Relaxed structures: In0.125Ga0.875As0.1875Sb0.8125/Al0.1875Ga0.8125Sb on GaSb(001)

Each layer is strained to the substrate's lattice, and an alloy is one quasirandom cell.

A superlattice of the two layers (Al4As5Ga40In4Sb43), relaxed in r2SCAN:
96
Lattice="8.6394 0 0 0 8.6394 0 0 0 36.5326" pbc="T T T"
In 8.62 0.011 0.692
Ga 8.622 4.294 0.697
Ga 4.357 0.017 0.792
Ga 4.349 4.301 0.795
Sb 2.123 4.237 2.231
Sb 2.214 0.092 2.309
Sb 6.529 4.324 2.323
Sb 6.447 8.634 2.406
Ga 2.063 2.183 3.88
Ga 6.578 2.179 3.885
In 2.077 6.465 3.892
Ga 6.562 6.461 3.911
As 0 2.164 5.308
Sb 4.319 2.177 5.31
Sb 4.403 6.473 5.438
As 8.55 6.482 5.388
Ga 8.62 0.016 6.7
Ga 8.62 4.31 6.695
Ga 4.331 0.051 6.875
Ga 4.331 4.277 6.87
Sb 2.112 0.021 8.308
Sb 6.524 0.036 8.333
Sb 2.125 4.308 8.283
Sb 6.511 4.292 8.307
Ga 2.162 6.469 9.796
Ga 6.48 6.468 9.797
Ga 2.068 2.183 9.863
Ga 6.578 2.182 9.872
As 8.633 2.251 11.244
Sb 4.337 2.159 11.334
Sb 0.001 6.394 11.281
Sb 4.322 6.482 11.363
In 8.624 0.113 12.764
Ga 8.628 4.204 12.754
Ga 4.346 0.022 12.906
Ga 4.341 4.299 12.892
Sb 2.112 4.212 14.316
Sb 2.199 0.105 14.415
Sb 6.537 4.296 14.392
Sb 6.454 0.013 14.494
Ga 2.072 2.188 15.998
Ga 6.563 2.184 15.996
Ga 6.581 6.449 15.961
In 2.039 6.451 15.959
Sb 4.318 2.186 17.442
As 8.633 2.168 17.409
Sb 4.4 6.455 17.466
As 8.532 6.469 17.488
Al 8.611 0.014 18.761
Ga 8.61 4.302 18.807
Ga 4.333 0.007 18.933
Ga 4.331 4.314 18.979
Sb 6.508 0.019 20.408
Sb 2.115 4.322 20.391
Sb 6.51 4.3 20.435
Sb 2.121 8.632 20.363
Ga 2.136 2.149 21.906
Ga 2.134 6.486 21.915
Ga 6.5 6.487 21.922
Ga 6.496 2.151 21.961
Sb 4.304 2.157 23.445
Sb 4.315 6.479 23.433
Sb 0.01 2.155 23.477
Sb 0 6.481 23.47
Al 0.003 4.319 25.005
Ga 4.315 4.32 24.978
Al 0.003 8.636 25.007
Ga 4.315 8.636 24.982
Sb 2.176 4.319 26.534
Sb 6.463 4.317 26.528
Sb 2.171 8.637 26.533
Sb 6.467 8.638 26.528
Ga 2.17 2.157 28.062
Ga 6.471 2.157 28.061
Ga 2.168 6.479 28.059
Ga 6.472 6.478 28.058
Sb 4.32 2.145 29.592
Sb 0.001 2.163 29.591
Sb 0.003 6.471 29.585
Sb 4.318 6.492 29.582
Ga 0.004 4.32 31.131
Ga 4.317 4.323 31.074
Al 0.006 8.634 31.139
Ga 4.319 8.633 31.134
Sb 2.197 4.32 32.632
Sb 6.447 4.329 32.615
Sb 2.179 8.633 32.686
Sb 6.466 8.625 32.668
Ga 6.445 2.179 34.141
Ga 2.208 2.179 34.186
Ga 2.201 6.453 34.197
Ga 6.444 6.453 34.191
Sb 8.623 2.242 35.602
Sb 0 6.383 35.642
Sb 4.353 2.163 35.757
Sb 4.327 6.474 35.796
